Relaxed crystal structures

Al2NbVTe6 (C2/c), relaxed in r2SCAN+rVV10:
{"group": "C2/c", "cell": {"a": 39.805, "b": 7.741, "c": 7.087, "beta": 92.61}, "sites": [["Al", "8f", 0.0903, 0.1257, 0.1769], ["Al", "8f", 0.0898, 0.3735, 0.6789], ["Nb", "8f", 0.2494, 0.1246, 0.2287], ["V", "4e", 0, 0.1305, 0.25], ["V", "4e", 0, 0.6313, 0.25], ["Te", "8f", 0.0409, 0.12, 0.5775], ["Te", "8f", 0.0407, 0.379, 0.0775], ["Te", "8f", 0.1239, 0.3754, 0.3673], ["Te", "8f", 0.1245, 0.1249, 0.8662], ["Te", "8f", 0.2066, 0.3775, 0.0718], ["Te", "8f", 0.2086, 0.1306, 0.5633]]}

Al2NbVTe6 (C2/m), relaxed in r2SCAN+rVV10:
{"group": "C2/m", "cell": {"a": 21.36, "b": 3.9, "c": 13.775, "beta": 90.77}, "sites": [["Nb", "4i", 0.8072, 0, 0.0108], ["V", "4i", 0.8373, 0, 0.505], ["Al", "4i", 0.3893, 0, 0.2245], ["Al", "4i", 0.3726, 0, 0.727], ["Te", "4i", 0.2713, 0, 0.1504], ["Te", "4i", 0.3847, 0, 0.9142], ["Te", "4i", 0.9337, 0, 0.1252], ["Te", "4i", 0.2722, 0, 0.6111], ["Te", "4i", 0.405, 0, 0.41], ["Te", "4i", 0.9343, 0, 0.6491]]}

Al2NbVTe6 (P-1), relaxed in r2SCAN+rVV10:
{"group": "P-1", "cell": {"a": 9.021, "b": 9.196, "c": 6.955, "alpha": 97.73, "beta": 97.01, "gamma": 83.41}, "sites": [["Nb", "2i", 0.0762, 0.9308, 0.1901], ["V", "2i", 0.7624, 0.2349, 0.2392], ["Al", "2i", 0.2489, 0.4365, 0.2119], ["Al", "2i", 0.6036, 0.7715, 0.3068], ["Te", "2i", 0.0515, 0.2236, 0.1356], ["Te", "2i", 0.8096, 0.9689, 0.3945], ["Te", "2i", 0.1075, 0.6623, 0.3877], ["Te", "2i", 0.368, 0.9005, 0.1103], ["Te", "2i", 0.2823, 0.4756, 0.8634], ["Te", "2i", 0.5235, 0.7199, 0.6329]]}

Al2NbVTe6 (P-1), relaxed in r2SCAN+rVV10:
{"group": "P-1", "cell": {"a": 7.388, "b": 7.464, "c": 49.817, "alpha": 86.56, "beta": 95.07, "gamma": 119.5}, "sites": [["V", "2i", 0.0178, 0.2951, -0.0011], ["V", "2i", 0.518, 0.2951, -0.0011], ["V", "2i", 0.0187, 0.2187, 0.0653], ["V", "2i", 0.5182, 0.219, 0.0653], ["Nb", "2i", 0.0472, 0.194, 0.1351], ["Nb", "2i", 0.5492, 0.1929, 0.1351], ["Nb", "2i", 0.064, 0.7246, 0.1345], ["Nb", "2i", 0.5633, 0.7259, 0.1347], ["Te", "2i", 0.1892, 0.58, 0.0374], ["Te", "2i", 0.689, 0.5802, 0.0374], ["Te", "2i", 0.175, 0.0703, 0.0299], ["Te", "2i", 0.675, 0.0704, 0.0299], ["Te", "2i", 0.3728, 0.3848, 0.1005], ["Te", "2i", 0.8726, 0.3852, 0.1002], ["Te", "2i", 0.3677, 0.8772, 0.0975], ["Te", "2i", 0.8674, 0.8774, 0.0977], ["Te", "2i", 0.4093, 0.3738, 0.1704], ["Te", "2i", 0.9097, 0.3749, 0.1707], ["Te", "2i", 0.4075, 0.8698, 0.1723], ["Te", "2i", 0.9089, 0.8693, 0.1722], ["Te", "2i", 0.8014, 0.0349, 0.2406], ["Te", "2i", 0.1291, 0.7046, 0.2473], ["Te", "2i", 0.4569, 0.3611, 0.2482], ["Al", "2i", 0.497, 0.7212, 0.2619], ["Al", "2i", 0.8083, 0.3434, 0.2619], ["Al", "2i", 0.1416, 0.7205, 0.3011], ["Al", "2i", 0.4522, 0.3381, 0.3019], ["Te", "2i", 0.1505, 0.0255, 0.3233], ["Te", "2i", 0.4899, 0.6971, 0.3157], ["Te", "2i", 0.823, 0.3583, 0.3157], ["Te", "2i", 0.8147, 0.0156, 0.3862], ["Te", "2i", 0.1445, 0.6831, 0.3931], ["Te", "2i", 0.4771, 0.3471, 0.3931], ["Al", "2i", 0.5139, 0.7035, 0.4078], ["Al", "2i", 0.8241, 0.3227, 0.4078], ["Al", "2i", 0.155, 0.698, 0.4468], ["Al", "2i", 0.4653, 0.3175, 0.4468], ["Te", "2i", 0.1641, 0.0053, 0.4683], ["Te", "2i", 0.5023, 0.674, 0.4615], ["Te", "2i", 0.8345, 0.3375, 0.4615]]}

Al2Te3 (C2/m), no spin, relaxed in r2SCAN+rVV10:
{"group": "C2/m", "cell": {"a": 7.227, "b": 12.695, "c": 7.504, "beta": 104.99}, "sites": [["Al", "8j", 0.1571, 0.1539, 0.3646], ["Te", "4i", 0.2843, 0, 0.2126], ["Te", "8j", 0.2264, 0.1609, 0.7329]]}

NbVTe3 (P3m1), relaxed in r2SCAN+rVV10:
{"group": "P3m1", "cell": {"a": 3.782, "c": 10.136}, "sites": [["Nb", "1a", 0, 0, 0], ["V", "1a", 0, 0, 0.3467], ["Te", "1b", "1/3", "2/3", 0.1715], ["Te", "1b", "1/3", "2/3", 0.823], ["Te", "1c", "2/3", "1/3", 0.4996]]}

Al2NbVTe6 (P3m1), relaxed in r2SCAN+rVV10:
{"group": "P3m1", "cell": {"a": 8.094, "c": 20.328}, "sites": [["Te", "1b", "1/3", "2/3", 0.005], ["Te", "3d", 0.8252, 0.1748, 0.0025], ["Al", "1a", 0, 0, 0.0443], ["Al", "3d", 0.4971, 0.5029, 0.0711], ["Te", "1a", 0, 0, 0.1699], ["Te", "3d", 0.504, 0.496, 0.196], ["Nb", "3d", 0.1355, 0.8645, 0.2659], ["Te", "1b", "1/3", "2/3", 0.3274], ["Te", "3d", 0.8231, 0.1769, 0.3439], ["Nb", "1a", 0, 0, 0.401], ["Te", "1c", "2/3", "1/3", 0.5041], ["Te", "3d", 0.1643, 0.8357, 0.4893], ["V", "1b", "1/3", "2/3", 0.5631], ["V", "3d", 0.8437, 0.1563, 0.567], ["Te", "1a", 0, 0, 0.6482], ["Te", "3d", 0.4993, 0.5007, 0.6377], ["Al", "1a", 0, 0, 0.7731], ["Al", "3d", 0.4985, 0.5015, 0.7628], ["Te", "1c", "2/3", "1/3", 0.8228], ["Te", "3d", 0.1694, 0.8306, 0.8286]]}

Al2NbVTe6 (P-1), relaxed in r2SCAN+rVV10:
{"group": "P-1", "cell": {"a": 7.326, "b": 7.557, "c": 49.237, "alpha": 92.87, "beta": 86.85, "gamma": 118.84}, "sites": [["V", "2i", 0.0187, 0.2922, 0.9983], ["V", "2i", 0.5185, 0.2923, 0.9984], ["V", "2i", 0.9709, 0.2446, 0.0675], ["V", "2i", 0.4709, 0.2447, 0.0676], ["Nb", "2i", 0.9104, 0.1763, 0.1362], ["Nb", "2i", 0.4107, 0.1766, 0.1361], ["Nb", "2i", 0.975, 0.8048, 0.1334], ["Nb", "2i", 0.4758, 0.8047, 0.1334], ["Te", "2i", 0.154, 0.5847, 0.0374], ["Te", "2i", 0.654, 0.5848, 0.0374], ["Te", "2i", 0.1523, 0.082, 0.0303], ["Te", "2i", 0.6522, 0.082, 0.0303], ["Te", "2i", 0.2888, 0.4108, 0.1049], ["Te", "2i", 0.7894, 0.4108, 0.1049], ["Te", "2i", 0.283, 0.8918, 0.0937], ["Te", "2i", 0.7834, 0.8927, 0.0937], ["Te", "2i", 0.1008, 1.0849, 0.1764], ["Te", "2i", 0.5985, 1.0847, 0.1765], ["Te", "2i", 0.0968, 0.5711, 0.1649], ["Te", "2i", 0.5975, 0.5721, 0.1642], ["Te", "2i", 0.521, 0.4468, 0.2401], ["Te", "2i", 0.8434, 0.1169, 0.2474], ["Te", "2i", 0.1776, 0.7849, 0.2463], ["Al", "2i", 0.2042, 0.1421, 0.2617], ["Al", "2i", 0.5141, 0.7629, 0.2612], ["Al", "2i", 0.812, 0.1508, 0.3015], ["Al", "2i", 0.1205, 0.7671, 0.3006], ["Te", "2i", 0.8065, 0.4653, 0.3227], ["Te", "2i", 0.1477, 0.1246, 0.316], ["Te", "2i", 0.4835, 0.7972, 0.3155], ["Te", "2i", 0.4083, 0.4764, 0.3861], ["Te", "2i", 0.7309, 0.14, 0.3924], ["Te", "2i", 0.0693, 0.816, 0.3925], ["Al", "2i", 0.0938, 0.1725, 0.4076], ["Al", "2i", 0.403, 0.79, 0.4077], ["Al", "2i", 0.7003, 0.1805, 0.4466], ["Al", "2i", 0.0099, 0.7984, 0.4466], ["Te", "2i", 0.695, 0.4943, 0.468], ["Te", "2i", 0.0343, 0.1549, 0.4618], ["Te", "2i", 0.3726, 0.8304, 0.4618]]}

Al2NbVTe6 (P1), relaxed in r2SCAN+rVV10:
{"group": "P1", "cell": {"a": 10.905, "b": 7.911, "c": 6.787, "alpha": 90.02, "beta": 91.09, "gamma": 79.65}, "sites": [["Nb", "1a", 0.335, 0.081, 0.25], ["Nb", "1a", 0.3436, 0.4847, 0.2566], ["V", "1a", 0.6716, 0.1793, 0.7509], ["V", "1a", 0.6547, 0.723, 0.7619], ["Al", "1a", 0.763, 0.9272, 0.3404], ["Al", "1a", 0.7598, 0.4236, 0.3352], ["Al", "1a", 0.2417, 0.3096, 0.8801], ["Al", "1a", 0.2447, 0.8089, 0.8412], ["Te", "1a", 0.1162, 0.0868, 0.0102], ["Te", "1a", 0.1213, 0.5938, 0.0184], ["Te", "1a", 0.4769, 0.2462, 1.0075], ["Te", "1a", 0.4541, 0.7573, 0.0424], ["Te", "1a", 0.799, 0.9144, 0.9671], ["Te", "1a", 0.7769, 0.4247, 0.956], ["Te", "1a", 0.2048, 0.319, 0.4971], ["Te", "1a", 0.2327, 0.8097, 0.459], ["Te", "1a", 0.543, 0.9851, 0.5126], ["Te", "1a", 0.5465, 0.4761, 0.5308], ["Te", "1a", 0.8832, 0.1459, 0.503], ["Te", "1a", 0.8721, 0.6474, 0.5117]]}

Al2NbVTe6 (P-1), relaxed in r2SCAN+rVV10:
{"group": "P-1", "cell": {"a": 4.026, "b": 10.678, "c": 20.672, "alpha": 90.62, "beta": 90.35, "gamma": 100.69}, "sites": [["Al", "2i", 0.1163, 0.2269, 0.695], ["Al", "2i", 0.2129, 0.4427, 0.3031], ["Al", "2i", 0.4505, 0.8907, 0.6956], ["Nb", "1a", 0, 0, 0], ["Nb", "2i", 0.3042, 0.7079, 0.9977], ["V", "1b", 0, 0, 0.5], ["V", "2i", 0.3546, 0.6649, 0.5005], ["Te", "2i", 0.0975, 0.2244, 0.572], ["Te", "2i", 0.1018, 0.2186, 0.2432], ["Te", "2i", 0.136, 0.2159, 0.9154], ["Te", "2i", 0.2007, 0.4439, 0.4263], ["Te", "2i", 0.2346, 0.4483, 0.758], ["Te", "2i", 0.2375, 0.4444, 0.0667], ["Te", "2i", 0.4364, 0.8845, 0.2454], ["Te", "2i", 0.4462, 0.9018, 0.9133], ["Te", "2i", 0.447, 0.8891, 0.5726]]}

NbTe2 (C2/m), relaxed in r2SCAN+rVV10:
{"group": "C2/m", "cell": {"a": 19.411, "b": 3.681, "c": 6.861, "beta": 90.01}, "sites": [["Nb", "2a", 0, 0, 0], ["Nb", "4i", 0.3558, 0, -0.0099], ["Te", "4i", 0.1092, 0, 0.2878], ["Te", "4i", 0.4488, 0, 0.2758], ["Te", "4i", 0.7763, 0, 0.2156]]}

Al2Nb8V5Te24 (R-3m), relaxed in r2SCAN+rVV10:
{"group": "R-3m", "cell": {"a": 7.61, "c": 61.982}, "sites": [["V", "9e", 0.5, 0, 0], ["Te", "6c", "2/3", "1/3", 0.026], ["Te", "18h", 0.1792, 0.8208, 0.0283], ["Al", "6c", 0, 0, 0.0436], ["V", "6c", "1/3", "2/3", 0.0584], ["Te", "6c", 0, 0, 0.0858], ["Te", "18h", 0.5018, 0.4982, 0.0838], ["Nb", "6c", "1/3", "2/3", 0.1122], ["Nb", "18h", 0.8281, 0.1719, 0.1127], ["Te", "6c", 0, 0, 0.1403], ["Te", "18h", 0.4995, 0.5005, 0.1414]]}

Al2NbVTe6 (P-1), relaxed in r2SCAN+rVV10:
{"group": "P-1", "cell": {"a": 7.35, "b": 7.393, "c": 48.895, "alpha": 88.68, "beta": 92.76, "gamma": 119.81}, "sites": [["V", "1a", 0, 0, 0], ["V", "1d", 0.5, 0, 0], ["Al", "1c", 0, 0.5, 0], ["Al", "1e", 0.5, 0.5, 0], ["Te", "2i", 0.6756, 0.3289, 0.0352], ["Te", "2i", 0.1761, 0.33, 0.0348], ["Te", "2i", 0.6758, 0.8347, 0.0348], ["Te", "2i", 0.1809, 0.8346, 0.0348], ["Al", "2i", 0.3544, 0.6634, 0.0715], ["Te", "2i", 0.0311, -0.0028, 0.1015], ["Te", "2i", 0.5346, 0.0029, 0.1057], ["Te", "2i", 0.0273, 0.4939, 0.1057], ["Te", "2i", 0.5354, 0.4953, 0.1057], ["Nb", "2i", 0.3784, 0.6657, 0.1426], ["Nb", "2i", 0.8929, 0.6928, 0.1417], ["Nb", "2i", 0.35, 0.1517, 0.1417], ["Nb", "2i", 0.89, 0.1492, 0.1417], ["Te", "2i", 0.0572, -0.0022, 0.182], ["Te", "2i", 0.5559, 0.0023, 0.1781], ["Te", "2i", 0.0515, 0.4934, 0.178], ["Te", "2i", 0.5603, 0.4981, 0.178], ["Te", "2i", 0.7544, -0.002, 0.2551], ["Te", "2i", 0.0855, 0.6671, 0.2551], ["Te", "2i", 0.4164, 0.329, 0.2551], ["Al", "2i", 0.0938, -0.0018, 0.279], ["Al", "2i", 0.4269, 0.6649, 0.2783], ["Al", "2i", 0.7602, 0.3316, 0.2783], ["Te", "2i", 0.1107, -0.0013, 0.3311], ["Te", "2i", 0.4439, 0.6653, 0.3306], ["Te", "2i", 0.7772, 0.332, 0.3306], ["V", "2i", 0.4544, -0.0011, 0.3593], ["V", "2i", 0.7871, 0.6653, 0.3593], ["V", "2i", 0.1208, 0.3326, 0.3593], ["Te", "2i", 0.7976, -0.0009, 0.388], ["Te", "2i", 0.131, 0.6658, 0.388], ["Te", "2i", 0.4643, 0.3324, 0.388], ["Al", "2i", 0.8143, -0.0005, 0.44], ["Al", "2i", 0.1478, 0.6661, 0.44], ["Al", "2i", 0.4812, 0.333, 0.44], ["Te", "2i", 0.1561, -0.0003, 0.4636], ["Te", "2i", 0.4894, 0.6664, 0.4636], ["Te", "2i", 0.8228, 0.3331, 0.4636]]}

Al2NbVTe6 (P1), relaxed in r2SCAN+rVV10:
{"group": "P1", "cell": {"a": 7.028, "b": 12.129, "c": 20.59, "alpha": 89.99, "beta": 89.91, "gamma": 89.99}, "sites": [["Al", "1a", 0, 0, 0], ["Al", "1a", 0, 0.3325, 0.0006], ["Al", "1a", 0.1634, 0.8326, 0.3946], ["Al", "1a", 0.1645, 0.1656, 0.3915], ["Al", "1a", 0.165, 0.4998, 0.3948], ["Al", "1a", 0.4988, 0.1661, 0.0034], ["Al", "1a", 0.4993, 0.5, 0.9995], ["Al", "1a", 0.4998, 0.8323, 0.0003], ["Al", "1a", 0.6639, 0.3325, 0.3951], ["Al", "1a", 0.6649, 0.6657, 0.3919], ["Al", "1a", 0.6648, 0.9999, 0.395], ["Al", "1a", 0.9989, 0.6659, 0.0037], ["Nb", "1a", 0.3063, 0.9987, 0.692], ["Nb", "1a", 0.3713, 0.6377, 0.6953], ["Nb", "1a", 0.3718, 0.3608, 0.6952], ["Nb", "1a", 0.7751, 0.4992, 0.6941], ["Nb", "1a", 0.8204, 0.8504, 0.7015], ["Nb", "1a", 0.8206, 0.148, 0.7015], ["V", "1a", 0.3322, 0.6659, 0.1975], ["V", "1a", 0.3319, 0.9932, 0.1976], ["V", "1a", 0.3326, 0.3393, 0.1975], ["V", "1a", 0.8315, 0.4931, 0.1976], ["V", "1a", 0.832, 0.166, 0.1976], ["V", "1a", 0.8317, 0.8392, 0.1975], ["Te", "1a", 0.0013, 0.9991, 0.7844], ["Te", "1a", 0.0018, 0.0013, 0.1237], ["Te", "1a", 0.0021, 0.331, 0.1242], ["Te", "1a", 0.149, 0.4992, 0.6198], ["Te", "1a", 0.1623, 0.5012, 0.2712], ["Te", "1a", 0.1618, 0.831, 0.271], ["Te", "1a", 0.1635, 0.5007, 0.941], ["Te", "1a", 0.1656, 0.831, 0.9415], ["Te", "1a", 0.1674, 0.1661, 0.2674], ["Te", "1a", 0.1684, 0.1743, 0.6235], ["Te", "1a", 0.1679, 0.8241, 0.6231], ["Te", "1a", 0.1695, 0.1668, 0.9405], ["Te", "1a", 0.4923, 0.1707, 0.775], ["Te", "1a", 0.492, 0.8279, 0.7753], ["Te", "1a", 0.4934, 0.1659, 0.4543], ["Te", "1a", 0.4965, 0.166, 0.1276], ["Te", "1a", 0.4974, 0.8316, 0.4533], ["Te", "1a", 0.4981, 0.5005, 0.4546], ["Te", "1a", 0.5019, 0.5013, 0.1234], ["Te", "1a", 0.5017, 0.831, 0.124], ["Te", "1a", 0.5031, 0.4991, 0.7919], ["Te", "1a", 0.6591, 0.9992, 0.6134], ["Te", "1a", 0.6623, 0.0013, 0.2713], ["Te", "1a", 0.6621, 0.331, 0.2714], ["Te", "1a", 0.665, 0.0006, 0.9413], ["Te", "1a", 0.6668, 0.3308, 0.9415], ["Te", "1a", 0.6674, 0.666, 0.2677], ["Te", "1a", 0.6714, 0.3255, 0.6124], ["Te", "1a", 0.6708, 0.667, 0.9405], ["Te", "1a", 0.6709, 0.6731, 0.6127], ["Te", "1a", 0.9952, 0.6661, 0.4544], ["Te", "1a", 0.9964, 0.6661, 0.1279], ["Te", "1a", 0.9989, 0.0006, 0.4545], ["Te", "1a", 0.9991, 0.3314, 0.4535], ["Te", "1a", 0.9989, 0.3347, 0.7662], ["Te", "1a", 0.9988, 0.6638, 0.7661]]}

Al2NbVTe6 (P-1), relaxed in r2SCAN+rVV10:
{"group": "P-1", "cell": {"a": 6.83, "b": 13.26, "c": 13.333, "alpha": 74.15, "beta": 78.85, "gamma": 79.18}, "sites": [["Al", "2i", 0.0333, 0.123, 0.0018], ["Al", "2i", 0.038, 0.3756, 0.7488], ["Al", "2i", 0.0336, 0.6249, 0.4964], ["Al", "2i", 0.0355, 0.8695, 0.2445], ["Nb", "2i", 0.3238, 0.8273, 0.6647], ["Nb", "2i", 0.3316, 0.0498, 0.4419], ["V", "2i", 0.2918, 0.3069, 0.1892], ["V", "2i", 0.3003, 0.5641, 0.9344], ["Te", "2i", 0.0239, 0.0089, 0.6261], ["Te", "2i", 0.0368, 0.245, 0.3833], ["Te", "2i", 0.0414, 0.5001, 0.1264], ["Te", "2i", 0.0485, 0.7578, 0.8678], ["Te", "2i", 0.2589, 0.1913, 0.8185], ["Te", "2i", 0.2592, 0.4417, 0.564], ["Te", "2i", 0.2605, 0.9381, 0.0622], ["Te", "2i", 0.2596, 0.6858, 0.3109], ["Te", "2i", 0.47, 0.3521, 0.9801], ["Te", "2i", 0.4768, 0.6091, 0.7226], ["Te", "2i", 0.478, 0.0916, 0.2261], ["Te", "2i", 0.5084, 0.1613, 0.541]]}
